Relaxed structures from a DFT study of N on O's site in amorphous InGaZnO4 (cooled at 270 K/ps)

They can include metastable forms and reference structures, such as a clean host or a free molecule. Learned potentials proposed many of the starting structures, and made any amorphous part.

A periodic cell (Ga24In24NO95Zn24, charge -1), relaxed in r2SCAN:
168
Lattice="12.9061 0 0 0 12.9061 0 0 0 12.9061" pbc="T T T"
Zn 2.793 3.041 0.158
O 2.479 7.239 0.193
Zn 6.13 7.314 0.292
Zn 5.561 3.213 0.393
O 4.248 1.653 0.575
O 6.311 12.33 0.62
O 10.03 4.288 0.849
Ga 10.623 10.437 0.832
O 11.302 12.13 0.894
O 12.1 6.119 1.035
O 7.352 2.91 1.161
In 1.223 5.954 1.192
Zn 10.434 2.397 1.335
O 8.892 10.522 1.372
In 8.014 4.932 1.521
O 11.617 9.047 1.452
O 1.548 10.05 1.626
Zn 0.805 2.219 1.68
In 3.218 8.525 1.674
Ga 7.911 8.968 1.74
O 1.807 4.032 1.813
O 4.924 7.301 1.771
O 4.03 12.206 2.135
O 9.517 0.909 2.187
O 8.282 7.245 2.285
Ga 4.204 1.254 2.421
Zn 7.685 1.374 2.364
Zn 10.977 5.313 2.383
In 1.927 12.03 2.42
O 12.021 1.828 2.482
Zn 6.003 11.811 2.529
Ga 11.153 0.057 2.638
O 2.221 1.236 2.66
O 1.527 7.462 2.844
O 6.539 9.941 2.771
In 0.101 9.043 2.987
O 4.329 3.05 3.069
O 12.731 11.802 3.074
O 5.946 0.792 3.231
O 9.225 4.965 3.345
O 6.574 5.195 3.261
Ga 5.113 6.38 3.318
Ga 2.837 4.107 3.413
O 3.752 8.902 3.75
O 12.247 4.816 3.76
O 11.673 7.616 3.917
O 9.722 9.871 3.916
Zn 5.979 3.466 3.958
O 3.533 5.754 3.991
Ga 7.868 6.558 3.958
O 7.757 2.475 4.067
Ga 5.55 9.173 4.112
O 6.198 7.468 4.431
O 2.121 12.192 4.541
O 1.769 3.311 4.632
O 10.624 12.532 4.58
Zn 2.025 1.387 4.732
Ga 9.054 3.635 4.665
In 12.55 3.046 4.807
Ga 10.295 8.442 4.819
O 7.6 12.216 4.802
Ga 12.348 6.226 4.899
In 2.465 7.667 4.899
Ga 9.208 11.286 4.904
O 0.842 9.315 5.029
In 12.847 12.154 5.101
Ga 6.885 1.132 5.199
O 10.536 2.764 5.243
O 9.056 7.149 5.195
O 5.383 10.263 5.611
O 0.178 1.202 5.69
O 5.809 2.778 5.782
O 1.057 6.363 5.808
In 3.697 12.04 5.818
Zn 10.085 1.037 5.914
O 8.343 4.639 6.051
O 5.518 0.099 6.158
O 11.308 6.046 6.415
O 11.115 8.98 6.45
Ga 6.753 11.38 6.352
O 8.493 10.551 6.545
O 2.781 1.107 6.59
O 8.166 1.395 6.593
Ga 12.886 9.624 6.633
Ga 9.486 5.932 6.699
Zn 4.5 1.887 6.792
O 0.239 3.633 6.876
Zn 6.678 4.023 7.016
O 3.282 7.879 6.971
O 12.746 11.415 7.008
Ga 1.278 5.11 7.157
O 5.851 5.728 7.188
O 2.947 10.83 7.22
O 10.151 12.811 7.532
In 4.572 9.524 7.614
O 2.979 4.754 7.677
In 1.138 1.786 7.806
O 8.874 7.307 7.79
Zn 11.941 7.175 7.885
In 9.597 9.347 7.925
Zn 7.043 6.933 7.992
O 5.97 11.025 8.042
Ga 8.666 0.73 8.238
O 0.413 8.797 8.244
Zn 11.741 3.886 8.289
In 4.249 6.383 8.293
O 10.009 4.835 8.447
O 0.12 5.649 8.593
O 12.116 1.904 8.666
O 4.44 2.305 8.653
O 5.616 8.091 8.726
Zn 2.225 8.428 8.677
In 11.858 12.607 8.688
O 7.064 3.563 8.924
Zn 2.328 11.404 8.937
Ga 3.403 3.701 9.181
O 7.221 0.205 9.261
Ga 8.862 3.664 9.27
O 10.931 8.04 9.257
O 10.932 10.756 9.311
O 1.175 12.854 9.261
O 9.414 1.944 9.403
O 1.785 2.962 9.571
O 3.276 9.834 9.569
O 8.454 9.523 9.695
Ga 6.028 11.728 9.718
Zn 9.561 6.724 9.785
O 2.64 6.883 9.789
In 5.952 1.749 9.873
O 4.551 4.924 10.04
O 7.58 6.501 9.981
In 12.342 9.418 10.201
In 0.731 6.247 10.448
Zn 11.052 2.011 10.504
In 6.903 8.39 10.655
Ga 9.645 10.499 10.665
O 4.88 12.892 10.671
O 11.736 0.185 10.882
O 11.73 3.846 10.904
In 6.635 4.856 10.856
O 5.997 10.372 10.931
O 8.804 4.122 11.092
Zn 4.212 9.27 11.149
Zn 0.695 3.356 11.161
O 0.77 10.739 11.233
In 0.829 0.125 11.418
O 0.095 7.893 11.435
O 6.436 2.788 11.537
O 5.037 7.527 11.496
O 8.872 11.874 11.546
O 10.295 6.418 11.593
In 3.566 6.035 11.731
Ga 10.402 4.634 11.944
O 1.501 5.011 11.889
O 10.734 9.676 11.944
Zn 10.302 0.014 12.344
Zn 8.222 2.505 12.267
O 10.016 1.899 12.351
O 1.129 2.029 12.545
In 7.371 10.854 12.648
Ga 1.833 10.457 12.689
O 4.11 4.368 12.848
In 11.388 7.69 12.769
N 7.41 8.742 12.796
O 3.609 9.978 12.839
In 4.364 12.521 12.764
O 6.798 5.497 12.872
O 2.166 12.325 12.888

A periodic cell (Ga24In24NO95Zn24, charge -1), relaxed in HSE06:
168
Lattice="12.9061 0 0 0 12.9061 0 0 0 12.9061" pbc="T T T"
Zn 2.795 3.046 0.161
O 2.474 7.189 0.201
Zn 6.113 7.288 0.28
Zn 5.57 3.241 0.371
O 4.261 1.68 0.589
O 6.284 12.299 0.591
O 10.028 4.285 0.832
Ga 10.606 10.403 0.842
O 11.272 12.093 0.906
O 12.113 6.114 1.042
O 7.354 2.918 1.156
In 1.223 5.93 1.192
Zn 10.427 2.38 1.305
O 8.875 10.48 1.363
In 8.014 4.928 1.516
O 11.63 9.03 1.451
O 1.541 10.079 1.649
Zn 0.807 2.196 1.671
In 3.208 8.496 1.664
Ga 7.87 8.953 1.725
O 1.81 4.026 1.816
O 4.915 7.287 1.768
O 4.013 12.221 2.118
O 9.508 0.9 2.181
O 8.256 7.234 2.267
Ga 4.205 1.254 2.425
Zn 7.685 1.385 2.372
O 12.006 1.813 2.407
Zn 10.985 5.285 2.378
Zn 5.969 11.798 2.499
In 1.939 12.021 2.47
Ga 11.151 0.065 2.621
O 2.221 1.225 2.663
O 1.531 7.454 2.833
O 6.515 9.931 2.769
In 0.113 9.015 2.981
O 4.313 3.034 3.103
O 12.74 11.864 3.088
O 5.947 0.781 3.219
O 9.215 4.952 3.327
O 6.57 5.191 3.26
Ga 5.111 6.376 3.314
Ga 2.831 4.104 3.42
O 3.753 8.87 3.744
O 12.229 4.823 3.792
Ga 7.863 6.559 3.942
O 11.678 7.632 3.93
O 9.713 9.874 3.939
Zn 5.973 3.461 3.966
O 3.532 5.749 3.984
O 7.753 2.471 4.077
Ga 5.543 9.162 4.117
O 6.199 7.461 4.419
O 1.748 3.32 4.628
O 2.118 12.205 4.57
O 10.613 12.533 4.582
Zn 2.006 1.401 4.736
Ga 9.051 3.636 4.659
Ga 10.291 8.445 4.826
O 7.598 12.214 4.829
In 12.548 3.092 4.883
Ga 12.349 6.245 4.907
In 2.466 7.667 4.901
Ga 9.207 11.287 4.922
O 0.841 9.291 5.025
In 12.816 12.195 5.104
Ga 6.884 1.127 5.208
O 10.535 2.761 5.219
O 9.064 7.134 5.171
O 5.397 10.235 5.624
O 0.172 1.227 5.7
O 5.818 2.776 5.792
O 1.065 6.362 5.805
Zn 10.075 1.04 5.909
In 3.674 12.074 5.855
O 5.499 0.097 6.143
O 8.369 4.633 6.059
O 11.315 6.07 6.422
Ga 6.748 11.368 6.35
O 11.11 8.989 6.453
O 2.772 1.129 6.604
O 8.166 1.383 6.595
Ga 12.881 9.632 6.621
O 8.498 10.557 6.565
Ga 9.496 5.939 6.695
Zn 4.506 1.889 6.802
O 0.246 3.651 6.915
Zn 6.686 4.04 7.012
O 3.292 7.888 6.971
O 12.737 11.421 6.986
Ga 1.28 5.132 7.174
O 5.855 5.74 7.205
O 2.965 10.834 7.229
O 10.165 12.828 7.546
In 4.581 9.533 7.615
O 2.98 4.781 7.687
In 1.141 1.792 7.823
O 8.877 7.314 7.771
Zn 11.943 7.191 7.897
In 9.595 9.345 7.929
Zn 7.046 6.952 8.002
O 5.958 11.05 8.039
Ga 8.676 0.736 8.238
O 0.412 8.821 8.242
In 4.258 6.399 8.294
Zn 11.764 3.896 8.362
O 10.021 4.849 8.457
O 0.135 5.676 8.611
O 12.137 1.892 8.679
O 4.464 2.326 8.656
O 5.613 8.105 8.723
Zn 2.229 8.436 8.658
In 11.86 12.605 8.695
O 7.077 3.579 8.923
Zn 2.335 11.4 8.943
Ga 3.417 3.715 9.171
O 7.234 0.216 9.265
Ga 8.87 3.679 9.265
O 10.925 8.059 9.257
O 10.938 10.76 9.328
O 1.171 12.842 9.263
O 9.422 1.964 9.381
O 1.807 2.962 9.555
O 3.274 9.833 9.57
O 8.459 9.504 9.699
Ga 6.038 11.74 9.716
Zn 9.566 6.735 9.792
O 2.655 6.897 9.784
In 5.973 1.761 9.859
O 4.557 4.933 10.035
O 7.583 6.516 9.988
In 12.341 9.425 10.206
Zn 11.032 1.99 10.516
In 0.767 6.27 10.451
O 4.902 0.012 10.66
In 6.896 8.395 10.661
Ga 9.65 10.47 10.672
In 6.641 4.866 10.84
O 11.749 0.18 10.889
O 11.725 3.826 10.894
O 5.993 10.377 10.916
Zn 0.701 3.346 11.147
O 8.809 4.13 11.085
Zn 4.208 9.259 11.151
O 0.748 10.731 11.266
In 0.837 0.11 11.406
O 0.092 7.894 11.42
O 6.435 2.804 11.514
O 5.037 7.508 11.479
O 10.322 6.416 11.595
O 8.871 11.834 11.555
In 3.57 6.029 11.726
Ga 10.406 4.635 11.933
O 1.5 5.002 11.86
O 10.728 9.646 11.953
O 9.992 1.871 12.336
Zn 8.216 2.524 12.262
Zn 10.302 12.896 12.347
O 1.145 2.015 12.525
In 7.361 10.838 12.638
Ga 1.839 10.464 12.704
In 4.374 12.596 12.738
O 4.103 4.375 12.836
In 11.415 7.679 12.769
N 7.373 8.741 12.785
O 2.229 12.318 12.808
O 6.803 5.473 12.863
O 3.563 9.875 12.854
